Relaxed structures from a DFT study of an adlayer of cod on Si-terminated IrSi(011) (axes b < a < c)

They can include metastable forms and reference structures, such as a clean host or a free molecule. Learned potentials proposed many of the starting structures, and made any amorphous part.

A slab (C8H12Ir48Si48), relaxed in rev-vdW-DF2 with the first 48 atoms held:
116
Lattice="13.176 0 0 -5.5698 11.9409 0 0 0 27.5" pbc="T T F"
Si 6.923 2.416 6
Si -0.296 2.818 6
Si 2.237 5.401 6
Si 8.194 5.803 6
Si -2.449 8.386 6
Si 3.507 8.788 6
Si 6.04 11.371 6
Si -1.179 11.774 6
Ir 0.398 0.6 6.788
Ir 4.62 2.107 6.788
Ir 8.888 3.585 6.788
Ir -0.066 5.092 6.788
Ir 4.201 6.571 6.788
Ir 8.423 8.078 6.788
Ir -0.485 9.556 6.788
Ir 3.737 11.063 6.788
Ir 6.696 0.194 7.05
Ir 10.963 1.672 7.05
Ir 2.009 3.179 7.05
Ir 6.277 4.657 7.05
Ir -2.677 6.164 7.05
Ir 1.59 7.643 7.05
Ir 5.812 9.15 7.05
Ir -3.096 10.628 7.05
Si 2.703 0.961 7.837
Si 8.66 1.364 7.837
Si 11.193 3.947 7.837
Si 3.973 4.349 7.837
Si 6.506 6.932 7.837
Si -0.713 7.334 7.837
Si 1.82 9.917 7.837
Si 7.777 10.319 7.837
Si 12.434 0.724 8.916
Si 5.215 1.126 8.916
Si 7.747 3.709 8.916
Si 0.528 4.111 8.916
Si 3.061 6.694 8.916
Si 9.018 7.096 8.916
Si -1.625 9.68 8.916
Si 4.331 10.082 8.916
Ir 10.131 0.415 9.704
Ir 1.222 1.894 9.704
Ir 5.444 3.401 9.704
Ir 9.712 4.879 9.704
Ir 0.758 6.386 9.704
Ir 5.025 7.864 9.704
Ir -3.929 9.371 9.704
Ir 0.339 10.849 9.704
Ir 7.519 1.492 9.917
Ir -1.378 2.969 9.902
Ir 2.827 4.47 9.899
Ir -1.858 7.468 9.905
Ir 2.432 8.943 9.897
Ir -2.25 11.932 9.881
Ir 7.138 6.007 9.974
Ir 6.631 10.456 9.959
Si 3.507 2.26 10.747
Si 9.505 2.638 10.722
Si -1.169 5.242 10.723
Si 4.818 5.635 10.691
Si 0.134 8.617 10.703
Si 2.625 11.215 10.736
Si -4.538 11.614 10.676
Si 7.282 8.281 10.786
Si 0.097 2.108 11.88
Si 6.114 2.414 11.888
Si 8.566 5.031 11.863
Si 1.415 5.415 11.866
Si 3.957 8.044 11.904
Si -3.311 8.407 11.896
Si -0.77 11.059 11.866
Si 5.221 11.383 11.87
Ir 10.962 1.796 12.547
Ir 6.239 4.739 12.502
Ir -2.551 6.186 12.53
Ir 1.592 7.771 12.517
Ir -3.089 10.766 12.45
Ir 6.834 0.225 12.612
Ir 2.143 3.209 12.588
Ir 3.642 5.788 12.693
Ir -1.038 8.793 12.743
Ir 5.939 9.209 12.734
Ir 7.468 11.778 12.694
Ir 4.174 1.283 12.796
Ir 8.359 2.815 12.782
Ir -0.51 4.287 12.794
Ir 7.938 7.153 12.809
Ir 3.289 10.244 12.78
Si 9.089 0.587 13.413
Si 1.828 0.972 13.396
Si 4.393 3.576 13.419
Si 10.336 3.978 13.402
Si -0.292 6.579 13.378
Si 0.941 9.938 13.4
Si 8.21 9.611 13.498
Si 5.62 6.876 13.564
H 9.553 7.194 14.845
C 8.52 7.558 14.941
C 5.476 9.002 14.933
H 4.437 9.372 14.871
C 5.388 7.507 15.321
C 8.578 9.054 15.257
H 7.817 5.599 15.431
H 6.146 10.966 15.427
H -3.555 9.324 15.494
H 4.358 7.297 15.656
C 7.789 6.606 15.882
C 6.199 9.96 15.878
C 6.352 6.909 16.349
C 7.654 9.68 16.306
H 8.099 10.65 16.585
H 5.917 5.949 16.674
H 8.429 6.537 16.787
H 5.583 10.015 16.799
H 7.684 9.072 17.224
H 6.362 7.541 17.251

A slab (C8H12Ir48Si48), relaxed in rev-vdW-DF2 with the first 48 atoms held:
116
Lattice="13.176 0 0 -5.5698 11.9409 0 0 0 27.5" pbc="T T F"
Si 6.923 2.416 6
Si -0.296 2.818 6
Si 2.237 5.401 6
Si 8.194 5.803 6
Si -2.449 8.386 6
Si 3.507 8.788 6
Si 6.04 11.371 6
Si -1.179 11.774 6
Ir 0.398 0.6 6.788
Ir 4.62 2.107 6.788
Ir 8.888 3.585 6.788
Ir -0.066 5.092 6.788
Ir 4.201 6.571 6.788
Ir 8.423 8.078 6.788
Ir -0.485 9.556 6.788
Ir 3.737 11.063 6.788
Ir 6.696 0.194 7.05
Ir 10.963 1.672 7.05
Ir 2.009 3.179 7.05
Ir 6.277 4.657 7.05
Ir -2.677 6.164 7.05
Ir 1.59 7.643 7.05
Ir 5.812 9.15 7.05
Ir -3.096 10.628 7.05
Si 2.703 0.961 7.837
Si 8.66 1.364 7.837
Si 11.193 3.947 7.837
Si 3.973 4.349 7.837
Si 6.506 6.932 7.837
Si -0.713 7.334 7.837
Si 1.82 9.917 7.837
Si 7.777 10.319 7.837
Si 12.434 0.724 8.916
Si 5.215 1.126 8.916
Si 7.747 3.709 8.916
Si 0.528 4.111 8.916
Si 3.061 6.694 8.916
Si 9.018 7.096 8.916
Si -1.625 9.68 8.916
Si 4.331 10.082 8.916
Ir 10.131 0.415 9.704
Ir 1.222 1.894 9.704
Ir 5.444 3.401 9.704
Ir 9.712 4.879 9.704
Ir 0.758 6.386 9.704
Ir 5.025 7.864 9.704
Ir -3.929 9.371 9.704
Ir 0.339 10.849 9.704
Ir 7.516 1.51 9.899
Ir -1.373 2.977 9.894
Ir 2.833 4.483 9.912
Ir 7.112 5.954 9.904
Ir -1.851 7.466 9.911
Ir 6.633 10.456 9.902
Ir -2.262 11.928 9.908
Ir 2.449 8.991 9.982
Si 3.505 2.267 10.735
Si 9.503 2.655 10.707
Si -1.181 5.252 10.745
Si 4.817 5.623 10.729
Si 7.33 8.229 10.722
Si 0.123 8.621 10.732
Si 2.625 11.271 10.733
Si -4.559 11.603 10.721
Si 0.092 2.113 11.871
Si 6.104 2.447 11.869
Si 8.591 5.102 11.881
Si 1.431 5.433 11.886
Si 3.884 8.018 11.864
Si -3.244 8.431 11.882
Si -0.8 11.063 11.878
Si 5.18 11.42 11.903
Ir 6.858 0.233 12.535
Ir 10.948 1.82 12.496
Ir 5.954 9.176 12.52
Ir 2.143 3.228 12.594
Ir 6.279 4.794 12.555
Ir -2.54 6.217 12.597
Ir 1.561 7.757 12.559
Ir -3.11 10.781 12.564
Ir 8.336 2.837 12.739
Ir 4.176 1.304 12.783
Ir -0.513 4.287 12.794
Ir 3.673 5.814 12.796
Ir 7.992 7.282 12.792
Ir -1.018 8.825 12.791
Ir 3.305 10.149 12.802
Ir 7.446 11.8 12.763
Si 1.824 1.016 13.41
Si 4.404 3.581 13.414
Si 10.321 3.975 13.406
Si -0.295 6.568 13.419
Si 5.663 6.97 13.405
Si 8.193 9.571 13.387
Si 0.953 9.989 13.405
Si 9.03 0.665 13.559
H 5.069 10.269 14.827
C 3.988 10.479 14.887
H 3.336 8.431 15.18
C 3.775 11.933 15.302
H 11.346 0.829 15.386
C 3.297 9.397 15.712
H 2.226 9.644 15.835
H 8.391 0.081 15.854
C 10.489 0.671 16.065
H 10.148 1.678 16.368
H 5.02 9.062 16.989
H 5.967 10.942 16.958
C 3.931 9.189 17.118
C 5.418 11.834 17.303
H 3.548 8.23 17.502
H 11.717 0.523 17.838
C 3.624 10.28 18.103
C 4.295 11.435 18.208
H 2.767 10.11 18.763
H 9.533 0.232 18.947

A slab (C16H24Ir48Si48), relaxed in rev-vdW-DF2 with the first 48 atoms held:
136
Lattice="13.176 0 0 -5.5698 11.9409 0 0 0 27.5" pbc="T T F"
Si 6.923 2.416 6
Si -0.296 2.818 6
Si 2.237 5.401 6
Si 8.194 5.803 6
Si -2.449 8.386 6
Si 3.507 8.788 6
Si 6.04 11.371 6
Si -1.179 11.774 6
Ir 0.398 0.6 6.788
Ir 4.62 2.107 6.788
Ir 8.888 3.585 6.788
Ir -0.066 5.092 6.788
Ir 4.201 6.571 6.788
Ir 8.423 8.078 6.788
Ir -0.485 9.556 6.788
Ir 3.737 11.063 6.788
Ir 6.696 0.194 7.05
Ir 10.963 1.672 7.05
Ir 2.009 3.179 7.05
Ir 6.277 4.657 7.05
Ir -2.677 6.164 7.05
Ir 1.59 7.643 7.05
Ir 5.812 9.15 7.05
Ir -3.096 10.628 7.05
Si 2.703 0.961 7.837
Si 8.66 1.364 7.837
Si 11.193 3.947 7.837
Si 3.973 4.349 7.837
Si 6.506 6.932 7.837
Si -0.713 7.334 7.837
Si 1.82 9.917 7.837
Si 7.777 10.319 7.837
Si 12.434 0.724 8.916
Si 5.215 1.126 8.916
Si 7.747 3.709 8.916
Si 0.528 4.111 8.916
Si 3.061 6.694 8.916
Si 9.018 7.096 8.916
Si -1.625 9.68 8.916
Si 4.331 10.082 8.916
Ir 10.131 0.415 9.704
Ir 1.222 1.894 9.704
Ir 5.444 3.401 9.704
Ir 9.712 4.879 9.704
Ir 0.758 6.386 9.704
Ir 5.025 7.864 9.704
Ir -3.929 9.371 9.704
Ir 0.339 10.849 9.704
Ir 7.504 1.48 9.942
Ir 2.825 4.476 9.91
Ir 7.117 5.951 9.894
Ir -1.869 7.45 9.942
Ir 6.628 10.446 9.91
Ir -2.256 11.922 9.894
Ir -1.344 3.027 9.952
Ir 2.459 8.998 9.952
Si 9.516 2.652 10.648
Si 0.143 8.622 10.648
Si 3.514 2.251 10.71
Si 4.821 5.618 10.692
Si 7.317 8.221 10.71
Si -4.552 11.589 10.692
Si -1.208 5.285 10.792
Si 2.595 11.255 10.792
Si 0.072 2.013 11.847
Si 3.875 7.984 11.847
Si 6.077 2.373 11.854
Si 8.628 5.029 11.898
Si 1.358 5.358 11.904
Si -3.296 8.344 11.854
Si -0.744 10.999 11.898
Si 5.161 11.328 11.904
Ir 10.921 1.722 12.394
Ir 1.548 7.692 12.394
Ir 2.117 3.148 12.539
Ir 6.266 4.736 12.492
Ir 5.92 9.119 12.539
Ir -3.107 10.706 12.492
Ir 8.311 2.761 12.631
Ir -1.062 8.732 12.631
Ir 6.801 0.202 12.731
Ir 3.634 5.744 12.733
Ir -2.572 6.172 12.73
Ir 7.437 11.714 12.733
Ir 4.15 1.249 12.759
Ir -0.569 4.128 12.81
Ir 7.953 7.22 12.759
Ir 3.234 10.098 12.81
Si 1.809 0.928 13.387
Si 4.382 3.538 13.378
Si 5.612 6.898 13.386
Si 8.185 9.508 13.378
Si 9.075 0.631 13.509
Si 10.286 3.808 13.54
Si -0.297 6.601 13.509
Si 0.913 9.779 13.54
H 5.268 0.31 14.848
H 1.052 4.209 14.848
H 9.07 6.281 14.847
H 4.855 10.18 14.848
C 0.01 4.548 14.936
C 10.116 5.932 14.914
C 3.814 10.519 14.936
C 0.744 11.902 14.915
C 9.409 0.073 15.276
C 10.051 4.434 15.302
C 0.035 6.043 15.276
C 0.678 10.404 15.302
H 6.951 1.934 15.418
H -0.661 2.573 15.405
H -2.421 7.905 15.416
H 3.143 8.544 15.404
H 10.443 0.356 15.537
H 1.069 6.327 15.537
H 9.025 4.211 15.645
H -0.348 10.181 15.645
C 7.007 0.928 15.873
C -0.706 3.575 15.867
C -2.366 6.899 15.871
C 3.098 9.546 15.867
C 8.457 0.661 16.32
C 11.027 3.851 16.329
C -0.917 6.632 16.32
C 1.655 9.821 16.328
H 8.876 1.633 16.63
H -0.497 7.603 16.63
H 10.612 2.881 16.653
H 1.241 8.851 16.652
H 6.377 0.978 16.785
H -0.07 3.506 16.775
H -2.996 6.951 16.783
H 3.734 9.476 16.774
H 8.48 0.038 17.228
H 11.02 4.478 17.234
H -0.895 6.009 17.228
H 1.647 10.448 17.234

A slab (C16H24Ir48Si48), relaxed in rev-vdW-DF2 with the first 48 atoms held:
136
Lattice="13.176 0 0 -5.5698 11.9409 0 0 0 27.5" pbc="T T F"
Si 6.923 2.416 6
Si -0.296 2.818 6
Si 2.237 5.401 6
Si 8.194 5.803 6
Si -2.449 8.386 6
Si 3.507 8.788 6
Si 6.04 11.371 6
Si -1.179 11.774 6
Ir 0.398 0.6 6.788
Ir 4.62 2.107 6.788
Ir 8.888 3.585 6.788
Ir -0.066 5.092 6.788
Ir 4.201 6.571 6.788
Ir 8.423 8.078 6.788
Ir -0.485 9.556 6.788
Ir 3.737 11.063 6.788
Ir 6.696 0.194 7.05
Ir 10.963 1.672 7.05
Ir 2.009 3.179 7.05
Ir 6.277 4.657 7.05
Ir -2.677 6.164 7.05
Ir 1.59 7.643 7.05
Ir 5.812 9.15 7.05
Ir -3.096 10.628 7.05
Si 2.703 0.961 7.837
Si 8.66 1.364 7.837
Si 11.193 3.947 7.837
Si 3.973 4.349 7.837
Si 6.506 6.932 7.837
Si -0.713 7.334 7.837
Si 1.82 9.917 7.837
Si 7.777 10.319 7.837
Si 12.434 0.724 8.916
Si 5.215 1.126 8.916
Si 7.747 3.709 8.916
Si 0.528 4.111 8.916
Si 3.061 6.694 8.916
Si 9.018 7.096 8.916
Si -1.625 9.68 8.916
Si 4.331 10.082 8.916
Ir 10.131 0.415 9.704
Ir 1.222 1.894 9.704
Ir 5.444 3.401 9.704
Ir 9.712 4.879 9.704
Ir 0.758 6.386 9.704
Ir 5.025 7.864 9.704
Ir -3.929 9.371 9.704
Ir 0.339 10.849 9.704
Ir 7.509 1.491 9.898
Ir -1.375 2.962 9.888
Ir 7.128 5.958 9.874
Ir 2.429 8.935 9.898
Ir 6.629 10.437 9.899
Ir 3.334 0.03 9.972
Ir 2.825 4.484 9.957
Ir -1.857 7.457 9.974
Si 9.507 2.647 10.684
Si -1.193 5.237 10.721
Si 4.84 5.64 10.661
Si 7.31 8.226 10.733
Si 0.154 8.61 10.702
Si 2.632 11.209 10.723
Si -4.554 11.602 10.684
Si 3.481 2.304 10.774
Si 0.132 2.045 11.89
Si 6.041 2.412 11.892
Si 8.655 5.035 11.894
Si 1.402 5.39 11.866
Si 3.89 8.061 11.878
Si -3.272 8.364 11.879
Si -0.82 10.986 11.864
Si 5.2 11.354 11.868
Ir 6.292 4.774 12.425
Ir 6.807 0.193 12.523
Ir 10.944 1.768 12.474
Ir 1.581 7.738 12.536
Ir -3.147 10.69 12.494
Ir 5.932 9.155 12.582
Ir 8.311 2.78 12.688
Ir 2.112 3.22 12.702
Ir -0.559 4.24 12.725
Ir 3.656 5.78 12.67
Ir -1.021 8.754 12.731
Ir 7.43 11.732 12.678
Ir 4.112 1.169 12.803
Ir -2.61 6.202 12.776
Ir 7.957 7.238 12.771
Ir 3.278 10.238 12.791
Si 9.074 0.594 13.39
Si -0.287 6.513 13.388
Si 5.616 6.911 13.383
Si 8.18 9.53 13.414
Si 0.941 9.921 13.393
Si 4.397 3.625 13.477
Si 1.795 0.889 13.552
Si 10.306 3.85 13.584
H 0.598 3.404 14.827
H 8.851 6.09 14.844
H 5.706 1.209 14.853
C 4.674 1.578 14.938
C 1.637 3.033 14.897
C 9.957 6.018 14.886
C 4.738 3.079 15.244
H -2.597 8.078 15.171
C 1.545 1.541 15.299
C 10.292 4.579 15.326
H 2.308 5.001 15.377
H 5.78 3.343 15.495
H -1.604 11.57 15.452
H 0.511 1.335 15.626
H -1.818 4.538 15.62
C 2.355 3.998 15.839
H -0.616 6.58 15.776
C -2.707 7.165 15.781
C 3.938 0.641 15.891
H 8.386 3.924 16.113
C 2.498 0.953 16.344
C 3.807 3.719 16.279
C 9.435 4.012 16.448
C -1.392 6.917 16.514
H 9.69 7.41 16.526
H 4.253 4.692 16.55
H 9.782 2.99 16.685
H -3.513 11.939 16.677
H 4.572 0.583 16.801
H 1.732 4.064 16.756
H -0.991 7.889 16.857
H 2.502 1.596 17.238
H 3.828 3.122 17.205
H 8.956 5.831 17.521
C 9.487 4.889 17.722
C -1.348 5.963 17.676
C -2.282 5.149 18.197
H -0.371 5.953 18.175
H 8.923 4.386 18.522
H -1.966 4.553 19.06

A slab (C24H36Ir48Si48), relaxed in rev-vdW-DF2 with the first 48 atoms held:
156
Lattice="13.176 0 0 -5.5698 11.9409 0 0 0 27.5" pbc="T T F"
Si 6.923 2.416 6
Si -0.296 2.818 6
Si 2.237 5.401 6
Si 8.194 5.803 6
Si -2.449 8.386 6
Si 3.507 8.788 6
Si 6.04 11.371 6
Si -1.179 11.774 6
Ir 0.398 0.6 6.788
Ir 4.62 2.107 6.788
Ir 8.888 3.585 6.788
Ir -0.066 5.092 6.788
Ir 4.201 6.571 6.788
Ir 8.423 8.078 6.788
Ir -0.485 9.556 6.788
Ir 3.737 11.063 6.788
Ir 6.696 0.194 7.05
Ir 10.963 1.672 7.05
Ir 2.009 3.179 7.05
Ir 6.277 4.657 7.05
Ir -2.677 6.164 7.05
Ir 1.59 7.643 7.05
Ir 5.812 9.15 7.05
Ir -3.096 10.628 7.05
Si 2.703 0.961 7.837
Si 8.66 1.364 7.837
Si 11.193 3.947 7.837
Si 3.973 4.349 7.837
Si 6.506 6.932 7.837
Si -0.713 7.334 7.837
Si 1.82 9.917 7.837
Si 7.777 10.319 7.837
Si 12.434 0.724 8.916
Si 5.215 1.126 8.916
Si 7.747 3.709 8.916
Si 0.528 4.111 8.916
Si 3.061 6.694 8.916
Si 9.018 7.096 8.916
Si -1.625 9.68 8.916
Si 4.331 10.082 8.916
Ir 10.131 0.415 9.704
Ir 1.222 1.894 9.704
Ir 5.444 3.401 9.704
Ir 9.712 4.879 9.704
Ir 0.758 6.386 9.704
Ir 5.025 7.864 9.704
Ir -3.929 9.371 9.704
Ir 0.339 10.849 9.704
Ir -2.241 11.922 9.837
Ir 7.502 1.486 9.948
Ir 2.824 4.466 9.919
Ir 7.116 5.959 9.901
Ir -1.873 7.449 9.942
Ir 2.461 8.994 9.948
Ir 6.599 10.413 9.887
Ir -1.337 3.022 9.955
Si 9.518 2.659 10.644
Si 0.147 8.616 10.627
Si -4.55 11.596 10.567
Si 3.494 2.24 10.738
Si 4.823 5.613 10.704
Si -1.202 5.281 10.785
Si 7.329 8.207 10.766
Si 2.579 11.255 10.781
Si 0.12 1.969 11.913
Si 6.05 2.372 11.875
Si 8.602 5.069 11.908
Si 1.38 5.316 11.918
Si 3.89 7.971 11.855
Si -3.333 8.368 11.907
Si -0.721 10.997 11.882
Si 5.094 11.297 11.879
Ir -3.088 10.709 12.263
Ir 10.924 1.707 12.373
Ir 1.549 7.666 12.372
Ir 6.266 4.74 12.516
Ir 5.926 9.11 12.545
Ir 7.372 11.65 12.499
Ir 8.303 2.767 12.619
Ir 2.105 3.097 12.588
Ir -1.065 8.722 12.602
Ir 6.799 0.205 12.726
Ir 3.645 5.734 12.747
Ir -2.571 6.177 12.714
Ir 4.118 1.206 12.766
Ir -0.571 4.11 12.803
Ir 3.205 10.078 12.794
Ir 7.983 7.294 12.855
Si 4.352 3.502 13.402
Si 5.623 6.905 13.414
Si 9.068 0.636 13.492
Si 10.278 3.812 13.512
Si -0.29 6.593 13.496
Si 0.897 9.757 13.532
Si 1.764 0.657 13.6
Si 8.265 9.7 13.611
H 5.278 0.316 14.833
H 9.058 6.295 14.836
H 4.823 10.138 14.804
H 1.04 4.188 14.861
C -0.002 4.531 14.928
C 10.108 5.941 14.892
C 3.786 10.492 14.905
C 0.75 11.896 14.904
C 9.408 0.048 15.248
C 10.038 4.441 15.276
C 0.026 6.03 15.264
C 0.671 10.398 15.29
H 6.954 1.921 15.428
H -0.702 2.565 15.39
H -2.408 7.907 15.389
H 3.134 8.524 15.421
C -4.537 10.4 15.403
C -4.112 11.918 15.415
H 10.447 0.315 15.512
H 1.06 6.308 15.53
H 9.008 4.218 15.607
H -0.357 10.18 15.635
H -3.661 9.818 15.746
H 0.61 0.57 15.81
C 7.015 0.91 15.87
C -0.732 3.565 15.858
C -2.371 6.904 15.852
C 3.084 9.535 15.864
H 6.539 10.569 15.924
H -2.046 11.536 15.915
H 3.061 1.295 16.035
C 2.716 0.267 16.258
C 8.469 0.641 16.304
C 11.002 3.857 16.313
C -0.926 6.626 16.306
H 7.25 8.988 16.264
C 1.64 9.814 16.323
C 7.446 10.076 16.316
H 8.896 1.611 16.61
H 10.577 2.893 16.641
H -0.5 7.596 16.614
H 1.221 8.848 16.651
H 6.391 0.948 16.788
H -0.1 3.482 16.768
H -3.005 6.974 16.76
H 3.724 9.489 16.771
H 8.501 0.016 17.211
H 10.997 4.49 17.214
H -0.91 6.006 17.216
H 1.633 10.448 17.225
C 2.581 0.155 17.794
C 7.616 10.489 17.798
H 7.565 11.588 17.866
H 1.721 0.773 18.109
H 3.475 0.622 18.241
C -3.124 10.695 18.328
C -4.267 9.997 18.368
H 6.76 10.094 18.369
H -2.207 10.223 18.698
H 8.926 8.974 18.76

A slab (C24H36Ir48Si48), relaxed in rev-vdW-DF2 with the first 48 atoms held:
156
Lattice="13.176 0 0 -5.5698 11.9409 0 0 0 27.5" pbc="T T F"
Si 6.923 2.416 6
Si -0.296 2.818 6
Si 2.237 5.401 6
Si 8.194 5.803 6
Si -2.449 8.386 6
Si 3.507 8.788 6
Si 6.04 11.371 6
Si -1.179 11.774 6
Ir 0.398 0.6 6.788
Ir 4.62 2.107 6.788
Ir 8.888 3.585 6.788
Ir -0.066 5.092 6.788
Ir 4.201 6.571 6.788
Ir 8.423 8.078 6.788
Ir -0.485 9.556 6.788
Ir 3.737 11.063 6.788
Ir 6.696 0.194 7.05
Ir 10.963 1.672 7.05
Ir 2.009 3.179 7.05
Ir 6.277 4.657 7.05
Ir -2.677 6.164 7.05
Ir 1.59 7.643 7.05
Ir 5.812 9.15 7.05
Ir -3.096 10.628 7.05
Si 2.703 0.961 7.837
Si 8.66 1.364 7.837
Si 11.193 3.947 7.837
Si 3.973 4.349 7.837
Si 6.506 6.932 7.837
Si -0.713 7.334 7.837
Si 1.82 9.917 7.837
Si 7.777 10.319 7.837
Si 12.434 0.724 8.916
Si 5.215 1.126 8.916
Si 7.747 3.709 8.916
Si 0.528 4.111 8.916
Si 3.061 6.694 8.916
Si 9.018 7.096 8.916
Si -1.625 9.68 8.916
Si 4.331 10.082 8.916
Ir 10.131 0.415 9.704
Ir 1.222 1.894 9.704
Ir 5.444 3.401 9.704
Ir 9.712 4.879 9.704
Ir 0.758 6.386 9.704
Ir 5.025 7.864 9.704
Ir -3.929 9.371 9.704
Ir 0.339 10.849 9.704
Ir 7.132 5.952 9.839
Ir 7.499 1.478 9.943
Ir -1.343 3.023 9.948
Ir 2.796 4.442 9.886
Ir -1.871 7.457 9.948
Ir 6.628 10.436 9.918
Ir -2.257 11.929 9.901
Ir 2.466 8.992 9.954
Si 9.52 2.646 10.628
Si 4.824 5.625 10.566
Si 0.145 8.629 10.643
Si 7.297 8.21 10.738
Si -4.55 11.584 10.704
Si 3.527 2.236 10.765
Si -1.224 5.284 10.78
Si 2.601 11.251 10.785
Si 0.086 2 11.855
Si 6.04 2.395 11.907
Si 8.649 5.026 11.881
Si 1.29 5.326 11.879
Si 3.923 7.938 11.914
Si -3.324 8.343 11.874
Si -0.771 11.04 11.909
Si 5.183 11.287 11.917
Ir 6.283 4.735 12.265
Ir 10.922 1.696 12.374
Ir 1.551 7.677 12.371
Ir 2.122 3.139 12.542
Ir 3.568 5.678 12.496
Ir -3.108 10.71 12.515
Ir 8.308 2.75 12.603
Ir -1.07 8.738 12.618
Ir 5.909 9.069 12.585
Ir 6.802 0.205 12.716
Ir -2.576 6.176 12.723
Ir 7.447 11.705 12.747
Ir -0.599 4.109 12.794
Ir 7.92 7.176 12.766
Ir 3.233 10.079 12.801
Ir 4.18 1.323 12.856
Si 1.82 0.935 13.414
Si 8.155 9.472 13.402
Si 9.084 0.62 13.497
Si 10.268 3.789 13.533
Si -0.306 6.608 13.49
Si 0.906 9.78 13.511
Si 4.463 3.73 13.612
Si 5.57 6.627 13.597
H 5.258 0.319 14.839
H 1.018 4.174 14.807
H 9.081 6.295 14.828
C -0.019 4.527 14.906
C 10.121 5.932 14.9
H 4.847 10.154 14.858
C 3.804 10.497 14.927
C 0.738 11.907 14.894
C 0.031 6.025 15.247
C 9.402 0.055 15.264
C 10.04 4.435 15.289
C 0.669 10.406 15.277
H 6.967 1.931 15.393
H -0.672 2.561 15.424
C 4.784 4.447 15.415
C 5.218 5.961 15.402
H -2.42 7.899 15.423
H 3.105 8.53 15.385
H 10.436 0.334 15.529
H 1.07 6.294 15.511
H 9.011 4.221 15.634
H -0.361 10.184 15.61
H 5.63 3.847 15.804
H 4.354 6.547 15.763
C 7.006 0.928 15.855
C -0.723 3.572 15.865
H 2.726 4.847 15.941
H 7.324 5.769 15.885
C -2.36 6.889 15.867
C 3.075 9.529 15.854
H 3.171 3.143 16.047
H 6.634 7.357 16.248
C 8.452 0.649 16.307
C 11.009 3.852 16.323
C 3.532 4.165 16.269
C 6.429 6.27 16.296
C -0.907 6.619 16.302
C 1.634 9.82 16.311
H 8.878 1.618 16.617
H -0.48 7.589 16.608
H 1.211 8.854 16.637
H 10.59 2.885 16.652
H 6.373 0.991 16.765
H -0.083 3.527 16.773
H -2.986 6.928 16.783
H 3.708 9.44 16.763
H 8.468 0.026 17.216
H 11.001 4.486 17.224
H -0.876 5.995 17.21
H 1.63 10.45 17.215
C 3.69 4.27 17.804
H 6.32 4.751 17.842
C 6.278 5.851 17.779
H 4.547 3.643 18.104
H 2.798 3.812 18.262
C 3.848 5.668 18.341
H 7.147 6.236 18.339
C 4.998 6.354 18.369
H 2.941 6.149 18.725
H 4.997 7.375 18.765
